Relaxed point defects in Cu2CdSnTe2Se2 (Fmm2)

Each is one defect in a periodic cell, named by the atoms that it adds and removes. Nearby atoms may have rearranged, and its site needn't be the most stable one. Unless it was free, the lattice is the bulk crystal's, which may come from another functional.

One Te vacancy (Cd6Cu12Se12Sn6Te11), relaxed in r2SCAN+rVV10:
47
Lattice="-4.2546 8.5413 5.9196 -4.2546 8.5413 -5.9196 -17.0186 8.5413 0" pbc="T T T"
Se -10.693 12.787 -4.75
Se -6.464 8.516 -4.71
Se -14.837 12.766 -4.747
Se -19.074 17.022 -4.686
Cd -4.269 8.534 -3.169
Cd -17.033 12.312 -3.206
Sn -12.768 12.79 -3.169
Sn -8.563 8.573 -3.134
Cd -8.549 13.072 -3.144
Sn -16.968 16.939 -3.127
Te -12.855 10.617 -1.451
Te -17.032 14.674 -1.481
Te -8.501 15.343 -1.489
Te -8.495 6.398 -1.401
Te -4.267 6.369 -1.398
Te -8.571 10.776 -1.443
Te -12.76 14.937 -1.429
Te -16.956 19.143 -1.43
Te -21.274 19.211 -1.369
Cu -14.923 14.949 -0.07
Cu -10.591 14.966 -0.078
Cu -23.436 23.478 -0.061
Cu -10.625 6.369 0.014
Cu -6.373 6.397 0.044
Cu -10.705 10.66 -0.032
Cu -6.446 10.662 -0.023
Cu -19.13 14.961 -0.043
Cu -19.09 19.182 -0.022
Cu -14.806 19.203 -0.038
Cu -2.481 2.176 0.418
Cu -14.539 10.675 0.429
Se -10.568 12.834 1.11
Se -6.446 12.812 1.142
Se -19.26 17.073 1.149
Se -14.839 17.063 1.131
Se -10.689 8.524 1.155
Se -6.252 8.555 1.161
Se -14.972 12.836 1.189
Se -19.091 12.865 1.225
Cd -8.445 8.495 2.619
Cd -17.071 17.03 2.608
Cd -12.729 12.778 2.694
Sn -8.512 12.814 2.719
Sn -17.022 12.8 2.812
Sn -21.261 17.75 2.796
Te -8.413 10.645 4.45
Te -17.008 14.962 4.517
